Relaxed crystal structures

PdSe (P42/m), relaxed in r2SCANh:
{"group": "P4_2/m", "cell": {"a": 6.77, "c": 6.938}, "sites": [["Pd", "2e", 0, 0, 0.25], ["Pd", "2c", 0, 0.5, 0], ["Pd", "4j", 0.4677, 0.2585, 0], ["Se", "8k", 0.1932, 0.3078, 0.2287]]}

PdRh2Se4 (Fd-3m), relaxed in r2SCAN+rVV10:
{"group": "Fd-3m", "origin": 2, "cell": {"a": 10.355}, "sites": [["Pd", "8a", 0.125, 0.125, 0.125], ["Rh", "16d", 0.5, 0.5, 0.5], ["Se", "32e", 0.2611, 0.2611, 0.2611]]}

PdRh2Se4 (C2/m), relaxed in r2SCAN+rVV10:
{"group": "I2/m", "cell": {"a": 6.348, "b": 3.694, "c": 11.318, "beta": 91.95}, "sites": [["Pd", "2a", 0, 0, 0], ["Rh", "4i", 0.9816, 0, 0.2628], ["Se", "4i", 0.3435, 0, 0.3598], ["Se", "4i", 0.3347, 0, 0.8751]]}
